Relaxed structures from a DFT study of Rh(CH2CHCH2)3 adsorbed on Rh(111) precovered with 5.1 H per nm²

They can include metastable forms and reference structures, such as a clean host or a free molecule. Learned potentials proposed many of the starting structures, and made any amorphous part.

A slab (C9H23Rh101), relaxed in rev-vdW-DF2 with the first 50 atoms held:
133
Lattice="13.4753 0 0 -6.7377 11.67 0 0 0 27.5" pbc="T T F"
Rh 0 1.556 6
Rh 2.695 1.556 6
Rh 5.39 1.556 6
Rh 8.085 1.556 6
Rh 10.78 1.556 6
Rh -1.347 3.89 6
Rh 1.348 3.89 6
Rh 4.043 3.89 6
Rh 6.738 3.89 6
Rh 9.433 3.89 6
Rh -2.695 6.224 6
Rh 0 6.224 6
Rh 2.695 6.224 6
Rh 5.39 6.224 6
Rh 8.085 6.224 6
Rh -4.043 8.558 6
Rh -1.347 8.558 6
Rh 1.348 8.558 6
Rh 4.043 8.558 6
Rh 6.738 8.558 6
Rh -5.39 10.892 6
Rh -2.695 10.892 6
Rh 0 10.892 6
Rh 2.695 10.892 6
Rh 5.39 10.892 6
Rh 1.348 0.778 8.2
Rh 4.043 0.778 8.2
Rh 6.738 0.778 8.2
Rh 9.433 0.778 8.2
Rh 12.128 0.778 8.2
Rh 0 3.112 8.2
Rh 2.695 3.112 8.2
Rh 5.39 3.112 8.2
Rh 8.085 3.112 8.2
Rh 10.78 3.112 8.2
Rh -1.347 5.446 8.2
Rh 1.348 5.446 8.2
Rh 4.043 5.446 8.2
Rh 6.738 5.446 8.2
Rh 9.433 5.446 8.2
Rh -2.695 7.78 8.2
Rh 0 7.78 8.2
Rh 2.695 7.78 8.2
Rh 5.39 7.78 8.2
Rh 8.085 7.78 8.2
Rh -4.043 10.114 8.2
Rh -1.347 10.114 8.2
Rh 1.348 10.114 8.2
Rh 4.043 10.114 8.2
Rh 6.738 10.114 8.2
Rh 2.695 0 10.368
Rh 5.389 0 10.359
Rh 8.086 0.011 10.374
Rh 10.781 0.009 10.371
Rh 13.472 0.002 10.356
Rh 1.346 2.333 10.363
Rh 4.044 2.334 10.362
Rh 6.748 2.326 10.378
Rh 9.428 2.333 10.378
Rh 12.12 2.328 10.38
Rh -2.692 4.666 10.355
Rh -0.001 4.667 10.361
Rh 2.693 4.668 10.363
Rh 5.388 4.669 10.361
Rh 8.085 4.666 10.356
Rh -4.043 7.002 10.361
Rh -1.349 7.001 10.361
Rh 1.348 7.001 10.362
Rh 4.042 7.004 10.368
Rh 6.734 7.002 10.366
Rh -5.391 9.337 10.364
Rh -2.696 9.339 10.366
Rh 0.002 9.337 10.361
Rh 2.697 9.34 10.363
Rh 5.389 9.338 10.368
Rh 0.006 1.527 12.547
Rh 5.398 1.566 12.538
Rh -1.359 3.912 12.547
Rh 6.726 3.897 12.513
Rh 9.434 3.898 12.525
Rh -4.045 8.538 12.548
Rh -0.01 10.882 12.52
Rh 2.664 10.868 12.522
Rh 5.417 10.914 12.55
Rh 2.678 1.581 12.553
Rh 10.775 1.573 12.6
Rh 1.361 3.898 12.553
Rh 4.036 3.871 12.552
Rh -2.678 6.24 12.55
Rh -0.004 6.204 12.551
Rh 2.662 6.223 12.553
Rh 5.411 6.205 12.579
Rh 8.068 6.234 12.554
Rh 4.02 8.549 12.584
Rh -1.363 8.568 12.553
Rh 1.358 8.557 12.553
Rh 6.761 8.562 12.553
Rh -5.424 10.895 12.552
Rh -2.674 10.881 12.586
Rh 8.074 1.561 12.684
H 4.05 0.795 13.542
H 0 3.111 13.53
H 4.036 5.424 13.541
H 9.437 5.45 13.54
H 0.003 7.772 13.537
H 5.411 7.765 13.544
H -4.045 10.095 13.536
H 4.039 10.116 13.531
C 9.002 1.108 14.74
H 8.874 0.021 14.835
C 10.381 1.581 14.754
C 7.809 1.909 14.901
H 10.594 2.646 14.896
H 7.815 3 14.889
H 11.148 0.873 15.084
H 6.861 1.423 15.141
H 10.287 4.281 16.118
H 8.516 4.731 16.366
C 9.373 4.145 16.702
H 0.847 11.311 16.782
Rh 9.15 1.913 16.878
H 3.289 10.815 16.875
C 8.212 0.114 17.544
C 2.853 11.516 17.592
H 11.432 2.804 17.899
C 9.438 3.692 18.03
H 6.675 1.533 18.148
C 7.709 1.218 18.301
C 10.448 2.748 18.375
H 10.162 0.008 18.506
H 8.62 3.901 18.724
H 8.112 1.414 19.299
H 10.441 2.305 19.373

A slab (C9H23Rh101), relaxed in rev-vdW-DF2 with the first 50 atoms held:
133
Lattice="13.4753 0 0 -6.7377 11.67 0 0 0 27.5" pbc="T T F"
Rh 0 1.556 6
Rh 2.695 1.556 6
Rh 5.39 1.556 6
Rh 8.085 1.556 6
Rh 10.78 1.556 6
Rh -1.347 3.89 6
Rh 1.348 3.89 6
Rh 4.043 3.89 6
Rh 6.738 3.89 6
Rh 9.433 3.89 6
Rh -2.695 6.224 6
Rh 0 6.224 6
Rh 2.695 6.224 6
Rh 5.39 6.224 6
Rh 8.085 6.224 6
Rh -4.043 8.558 6
Rh -1.347 8.558 6
Rh 1.348 8.558 6
Rh 4.043 8.558 6
Rh 6.738 8.558 6
Rh -5.39 10.892 6
Rh -2.695 10.892 6
Rh 0 10.892 6
Rh 2.695 10.892 6
Rh 5.39 10.892 6
Rh 1.348 0.778 8.2
Rh 4.043 0.778 8.2
Rh 6.738 0.778 8.2
Rh 9.433 0.778 8.2
Rh 12.128 0.778 8.2
Rh 0 3.112 8.2
Rh 2.695 3.112 8.2
Rh 5.39 3.112 8.2
Rh 8.085 3.112 8.2
Rh 10.78 3.112 8.2
Rh -1.347 5.446 8.2
Rh 1.348 5.446 8.2
Rh 4.043 5.446 8.2
Rh 6.738 5.446 8.2
Rh 9.433 5.446 8.2
Rh -2.695 7.78 8.2
Rh 0 7.78 8.2
Rh 2.695 7.78 8.2
Rh 5.39 7.78 8.2
Rh 8.085 7.78 8.2
Rh -4.043 10.114 8.2
Rh -1.347 10.114 8.2
Rh 1.348 10.114 8.2
Rh 4.043 10.114 8.2
Rh 6.738 10.114 8.2
Rh -2.694 4.667 10.348
Rh 0 0.001 10.362
Rh 5.39 0 10.361
Rh 8.083 0.012 10.37
Rh 10.78 0.009 10.364
Rh 1.345 2.333 10.361
Rh 4.045 2.334 10.362
Rh 6.749 2.33 10.39
Rh 9.429 2.332 10.375
Rh 12.119 2.328 10.379
Rh -0.001 4.666 10.358
Rh 2.693 4.668 10.354
Rh 5.39 4.667 10.365
Rh 8.082 4.666 10.359
Rh -4.044 7.005 10.364
Rh -1.35 7.006 10.361
Rh 1.346 7.001 10.36
Rh 4.044 7 10.362
Rh 6.737 7.005 10.363
Rh -5.388 9.336 10.372
Rh -2.696 9.336 10.375
Rh -0.002 9.337 10.363
Rh 2.695 9.342 10.362
Rh 5.389 9.339 10.362
Rh -4.043 11.665 10.366
Rh 0.005 1.545 12.546
Rh 5.37 1.542 12.544
Rh 2.688 1.564 12.531
Rh -1.366 3.917 12.549
Rh 9.44 3.918 12.502
Rh -2.693 6.195 12.548
Rh 0.001 6.223 12.528
Rh 2.691 6.195 12.546
Rh 0.013 10.896 12.536
Rh 2.691 10.862 12.503
Rh 5.367 10.9 12.538
Rh 10.782 1.56 12.593
Rh 1.363 3.907 12.552
Rh 4.002 3.898 12.552
Rh 6.748 3.898 12.569
Rh 5.369 6.248 12.554
Rh 8.094 6.241 12.552
Rh -4.072 8.534 12.584
Rh -1.314 8.533 12.585
Rh 6.718 8.535 12.557
Rh 1.333 8.556 12.554
Rh 4.053 8.564 12.552
Rh -5.394 10.923 12.579
Rh -2.695 10.935 12.585
Rh 8.09 1.548 12.685
H -0.006 3.118 13.53
H 5.368 3.109 13.525
H -2.692 7.735 13.544
H 2.701 7.776 13.534
H -4.051 10.135 13.547
H -1.308 10.131 13.544
H 6.708 10.127 13.536
H 6.752 5.462 13.55
C 10.454 1.502 14.745
C 9.072 1.042 14.758
C 7.886 1.847 14.909
H 10.686 2.567 14.876
H 7.877 2.938 14.853
H 2.2 11.63 14.889
H 11.215 0.789 15.075
H 6.945 1.363 15.178
H 10.367 4.354 15.802
H 8.603 4.809 16.083
C 9.479 4.261 16.436
Rh 9.284 2.048 16.827
H 0.986 11.45 16.999
H 3.432 10.966 17.064
C 9.754 0.061 17.722
C 8.373 0.323 17.692
H 11.598 3.046 17.667
C 9.603 3.93 17.796
H 6.853 1.794 18.211
C 10.634 3.028 18.185
C 7.893 1.494 18.357
H 8.81 4.196 18.5
H 10.352 0.31 18.598
H 10.671 2.68 19.219
H 8.328 1.78 19.318

A slab (C9H23Rh101), relaxed in rev-vdW-DF2 with the first 50 atoms held:
133
Lattice="13.4753 0 0 -6.7377 11.67 0 0 0 27.5" pbc="T T F"
Rh 0 1.556 6
Rh 2.695 1.556 6
Rh 5.39 1.556 6
Rh 8.085 1.556 6
Rh 10.78 1.556 6
Rh -1.347 3.89 6
Rh 1.348 3.89 6
Rh 4.043 3.89 6
Rh 6.738 3.89 6
Rh 9.433 3.89 6
Rh -2.695 6.224 6
Rh 0 6.224 6
Rh 2.695 6.224 6
Rh 5.39 6.224 6
Rh 8.085 6.224 6
Rh -4.043 8.558 6
Rh -1.347 8.558 6
Rh 1.348 8.558 6
Rh 4.043 8.558 6
Rh 6.738 8.558 6
Rh -5.39 10.892 6
Rh -2.695 10.892 6
Rh 0 10.892 6
Rh 2.695 10.892 6
Rh 5.39 10.892 6
Rh 1.348 0.778 8.2
Rh 4.043 0.778 8.2
Rh 6.738 0.778 8.2
Rh 9.433 0.778 8.2
Rh 12.128 0.778 8.2
Rh 0 3.112 8.2
Rh 2.695 3.112 8.2
Rh 5.39 3.112 8.2
Rh 8.085 3.112 8.2
Rh 10.78 3.112 8.2
Rh -1.347 5.446 8.2
Rh 1.348 5.446 8.2
Rh 4.043 5.446 8.2
Rh 6.738 5.446 8.2
Rh 9.433 5.446 8.2
Rh -2.695 7.78 8.2
Rh 0 7.78 8.2
Rh 2.695 7.78 8.2
Rh 5.39 7.78 8.2
Rh 8.085 7.78 8.2
Rh -4.043 10.114 8.2
Rh -1.347 10.114 8.2
Rh 1.348 10.114 8.2
Rh 4.043 10.114 8.2
Rh 6.738 10.114 8.2
Rh -0.003 0.004 10.364
Rh 2.694 0.002 10.361
Rh 5.389 0.003 10.35
Rh 8.089 0.005 10.376
Rh -1.349 2.333 10.361
Rh 1.344 2.337 10.363
Rh 4.044 2.339 10.36
Rh 6.752 2.326 10.39
Rh 9.426 2.329 10.375
Rh 0.001 4.671 10.363
Rh 2.698 4.669 10.364
Rh 5.391 4.67 10.369
Rh 8.082 4.665 10.359
Rh 10.779 4.665 10.362
Rh -1.349 7.001 10.361
Rh 1.35 7.005 10.36
Rh 4.042 7.005 10.37
Rh 6.735 7.002 10.365
Rh 9.43 7.001 10.364
Rh -2.696 9.336 10.363
Rh 0.002 9.338 10.358
Rh 2.695 9.345 10.374
Rh 5.387 9.339 10.361
Rh 8.083 9.337 10.364
Rh 4.035 11.668 10.371
Rh 5.367 1.528 12.543
Rh 2.692 1.555 12.53
Rh 10.779 1.577 12.522
Rh 6.752 3.907 12.544
Rh 9.443 3.883 12.535
Rh -4.044 8.54 12.549
Rh 1.364 8.562 12.543
Rh -0.036 10.882 12.502
Rh 5.398 10.873 12.547
Rh 0.03 1.55 12.584
Rh -1.36 3.919 12.554
Rh 1.361 3.901 12.551
Rh 4.014 3.874 12.582
Rh -2.68 6.241 12.551
Rh -0.003 6.209 12.551
Rh 2.665 6.231 12.551
Rh 5.409 6.224 12.584
Rh 8.066 6.235 12.553
Rh -1.367 8.567 12.552
Rh 4.023 8.583 12.551
Rh 6.757 8.574 12.55
Rh -5.403 10.902 12.553
Rh -2.681 10.909 12.552
Rh 2.684 10.881 12.597
Rh 8.083 1.557 12.695
H 12.148 0.757 13.531
H 0.01 3.132 13.546
H 5.39 3.086 13.532
H 4.017 5.442 13.542
H 9.437 5.454 13.534
H 0.002 7.784 13.536
H 5.404 7.8 13.542
H -4.035 10.109 13.534
C 2.408 11.162 14.746
C 8.123 0.533 14.755
H 7.091 0.178 14.878
C 8.332 1.953 14.904
H 9.315 2.425 14.861
H 3.46 11.426 14.91
H 2.095 10.166 15.075
H 7.491 2.595 15.17
H 11.616 0.787 16.006
H 11.238 2.578 16.231
C 11.107 1.556 16.594
Rh 9.013 0.761 16.862
H 6.28 1.149 16.877
H 0.194 10.413 16.967
C 7.015 0.806 17.611
C 0.655 11.123 17.657
H 4.135 10.808 17.838
C 10.777 1.32 17.938
H 7.626 2.82 18.172
C 10.398 0 18.317
C 7.809 1.754 18.327
H 10.621 2.157 18.622
H 1.093 10.693 18.558
H 8.201 1.49 19.313
H 3.297 11.493 19.332

A slab (C9H23Rh101), relaxed in rev-vdW-DF2 with the first 50 atoms held:
133
Lattice="13.4753 0 0 -6.7377 11.67 0 0 0 27.5" pbc="T T F"
Rh 0 1.556 6
Rh 2.695 1.556 6
Rh 5.39 1.556 6
Rh 8.085 1.556 6
Rh 10.78 1.556 6
Rh -1.347 3.89 6
Rh 1.348 3.89 6
Rh 4.043 3.89 6
Rh 6.738 3.89 6
Rh 9.433 3.89 6
Rh -2.695 6.224 6
Rh 0 6.224 6
Rh 2.695 6.224 6
Rh 5.39 6.224 6
Rh 8.085 6.224 6
Rh -4.043 8.558 6
Rh -1.347 8.558 6
Rh 1.348 8.558 6
Rh 4.043 8.558 6
Rh 6.738 8.558 6
Rh -5.39 10.892 6
Rh -2.695 10.892 6
Rh 0 10.892 6
Rh 2.695 10.892 6
Rh 5.39 10.892 6
Rh 1.348 0.778 8.2
Rh 4.043 0.778 8.2
Rh 6.738 0.778 8.2
Rh 9.433 0.778 8.2
Rh 12.128 0.778 8.2
Rh 0 3.112 8.2
Rh 2.695 3.112 8.2
Rh 5.39 3.112 8.2
Rh 8.085 3.112 8.2
Rh 10.78 3.112 8.2
Rh -1.347 5.446 8.2
Rh 1.348 5.446 8.2
Rh 4.043 5.446 8.2
Rh 6.738 5.446 8.2
Rh 9.433 5.446 8.2
Rh -2.695 7.78 8.2
Rh 0 7.78 8.2
Rh 2.695 7.78 8.2
Rh 5.39 7.78 8.2
Rh 8.085 7.78 8.2
Rh -4.043 10.114 8.2
Rh -1.347 10.114 8.2
Rh 1.348 10.114 8.2
Rh 4.043 10.114 8.2
Rh 6.738 10.114 8.2
Rh -0.003 0.004 10.364
Rh 2.694 0.002 10.361
Rh 5.389 0.003 10.351
Rh 8.089 0.005 10.376
Rh -1.348 2.334 10.361
Rh 1.344 2.337 10.363
Rh 4.043 2.339 10.36
Rh 6.752 2.326 10.39
Rh 9.426 2.329 10.374
Rh 0.002 4.671 10.363
Rh 2.698 4.669 10.364
Rh 5.391 4.67 10.369
Rh 8.082 4.665 10.359
Rh 10.78 4.665 10.362
Rh -1.348 7.001 10.361
Rh 1.35 7.005 10.36
Rh 4.042 7.006 10.37
Rh 6.735 7.002 10.365
Rh 9.43 7.002 10.364
Rh -5.392 9.337 10.364
Rh -2.696 9.336 10.363
Rh 0.002 9.339 10.358
Rh 2.695 9.345 10.375
Rh 5.387 9.339 10.362
Rh 4.035 11.669 10.371
Rh 5.366 1.528 12.543
Rh 2.692 1.555 12.53
Rh 10.78 1.578 12.522
Rh 6.752 3.908 12.543
Rh 9.443 3.883 12.535
Rh -4.044 8.541 12.549
Rh 1.364 8.563 12.544
Rh -0.036 10.883 12.503
Rh 5.399 10.873 12.547
Rh 0.03 1.55 12.585
Rh -1.359 3.92 12.554
Rh 1.361 3.901 12.551
Rh 4.013 3.874 12.582
Rh -2.68 6.241 12.551
Rh -0.003 6.21 12.551
Rh 2.665 6.232 12.552
Rh 5.409 6.225 12.584
Rh 8.066 6.236 12.553
Rh -1.367 8.567 12.552
Rh 4.023 8.584 12.552
Rh 6.757 8.575 12.55
Rh -5.402 10.902 12.553
Rh -2.681 10.909 12.552
Rh 2.685 10.882 12.6
Rh 8.082 1.558 12.691
H 12.149 0.759 13.531
H 0.01 3.132 13.546
H 5.388 3.086 13.532
H 4.018 5.443 13.542
H 9.437 5.454 13.534
H 0.002 7.784 13.536
H 5.404 7.8 13.542
H -4.034 10.109 13.534
C 2.428 11.181 14.749
C 8.129 0.538 14.756
H 7.102 0.169 14.877
C 8.314 1.963 14.898
H 9.289 2.453 14.852
H 3.475 11.462 14.914
H 2.129 10.185 15.089
H 7.461 2.593 15.156
H 11.612 0.848 16.033
H 11.205 2.641 16.187
C 11.087 1.631 16.587
H 6.262 1.129 16.845
Rh 9.005 0.812 16.864
H 0.24 10.415 17.002
C 6.999 0.825 17.594
C 0.675 11.154 17.679
C 10.75 1.439 17.936
H 4.148 10.928 17.914
H 7.552 2.869 18.102
C 7.762 1.813 18.29
C 10.39 0.126 18.358
H 10.574 2.298 18.589
H 1.115 10.759 18.595
H 8.154 1.588 19.286
H 3.283 11.648 19.375

A slab (C9H23Rh101), relaxed in rev-vdW-DF2 with the first 50 atoms held:
133
Lattice="13.4753 0 0 -6.7377 11.67 0 0 0 27.5" pbc="T T F"
Rh 0 1.556 6
Rh 2.695 1.556 6
Rh 5.39 1.556 6
Rh 8.085 1.556 6
Rh 10.78 1.556 6
Rh -1.347 3.89 6
Rh 1.348 3.89 6
Rh 4.043 3.89 6
Rh 6.738 3.89 6
Rh 9.433 3.89 6
Rh -2.695 6.224 6
Rh 0 6.224 6
Rh 2.695 6.224 6
Rh 5.39 6.224 6
Rh 8.085 6.224 6
Rh -4.043 8.558 6
Rh -1.347 8.558 6
Rh 1.348 8.558 6
Rh 4.043 8.558 6
Rh 6.738 8.558 6
Rh -5.39 10.892 6
Rh -2.695 10.892 6
Rh 0 10.892 6
Rh 2.695 10.892 6
Rh 5.39 10.892 6
Rh 1.348 0.778 8.2
Rh 4.043 0.778 8.2
Rh 6.738 0.778 8.2
Rh 9.433 0.778 8.2
Rh 12.128 0.778 8.2
Rh 0 3.112 8.2
Rh 2.695 3.112 8.2
Rh 5.39 3.112 8.2
Rh 8.085 3.112 8.2
Rh 10.78 3.112 8.2
Rh -1.347 5.446 8.2
Rh 1.348 5.446 8.2
Rh 4.043 5.446 8.2
Rh 6.738 5.446 8.2
Rh 9.433 5.446 8.2
Rh -2.695 7.78 8.2
Rh 0 7.78 8.2
Rh 2.695 7.78 8.2
Rh 5.39 7.78 8.2
Rh 8.085 7.78 8.2
Rh -4.043 10.114 8.2
Rh -1.347 10.114 8.2
Rh 1.348 10.114 8.2
Rh 4.043 10.114 8.2
Rh 6.738 10.114 8.2
Rh 0.001 -0.001 10.375
Rh -1.345 2.331 10.365
Rh 1.347 2.333 10.366
Rh 4.044 2.335 10.352
Rh 6.735 2.333 10.358
Rh 9.433 2.332 10.352
Rh -2.694 4.67 10.354
Rh 0.002 4.669 10.363
Rh 2.694 4.673 10.363
Rh 5.387 4.675 10.365
Rh 8.082 4.67 10.351
Rh -4.043 7.005 10.362
Rh -1.346 7.005 10.364
Rh 1.349 7.004 10.368
Rh 4.045 6.998 10.38
Rh 6.727 7.001 10.372
Rh -2.694 9.338 10.37
Rh -0.003 9.337 10.367
Rh 2.695 9.333 10.363
Rh 5.39 9.335 10.364
Rh 8.082 9.336 10.367
Rh -4.045 11.669 10.365
Rh -1.349 11.668 10.369
Rh 1.344 11.668 10.363
Rh 4.046 11.668 10.365
Rh 2.725 1.574 12.546
Rh 8.109 1.579 12.544
Rh 10.752 1.573 12.547
Rh -1.362 3.899 12.53
Rh 4.043 3.877 12.517
Rh 6.746 3.893 12.515
Rh 9.43 3.892 12.518
Rh -2.701 6.188 12.549
Rh 8.09 6.213 12.518
Rh 6.742 8.539 12.543
Rh 4.047 8.581 12.546
Rh 2.691 10.896 12.532
Rh -0.005 1.603 12.584
Rh 5.37 1.586 12.556
Rh 1.34 3.874 12.556
Rh -0.028 6.221 12.556
Rh 2.703 6.206 12.576
Rh 5.412 6.226 12.634
Rh -1.326 8.539 12.577
Rh -4.064 8.554 12.559
Rh 1.335 8.582 12.556
Rh -5.354 10.874 12.584
Rh -2.716 10.906 12.559
Rh 0.023 10.89 12.582
Rh 5.35 10.877 12.587
H 1.384 0.802 13.534
H 6.757 0.807 13.535
H 12.098 0.8 13.541
H -2.7 7.743 13.538
H 2.7 7.786 13.536
H -1.334 10.109 13.544
H 6.738 10.083 13.542
H 1.349 5.422 13.553
H 5.152 5.284 14.459
C 5.458 6.344 14.79
H 7.612 5.997 15.084
H 4.646 6.995 15.117
H 7.14 2.875 15.216
H 3.369 4.121 15.385
C 6.702 6.421 15.524
C 7.261 3.511 16.097
H 8.163 4.127 16.112
H 3.858 2.624 16.338
C 3.779 3.713 16.317
H 3.285 6.388 16.641
Rh 5.587 4.923 16.658
C 6.719 6.926 16.824
H 5.945 7.612 17.169
C 6.624 3.168 17.304
H 5.978 2.287 17.351
H 7.655 6.929 17.387
C 3.668 4.444 17.525
C 3.734 5.854 17.482
C 6.629 4.112 18.373
H 3.801 6.412 18.416
H 3.749 3.923 18.483
H 7.506 4.743 18.529
H 6.047 3.902 19.273
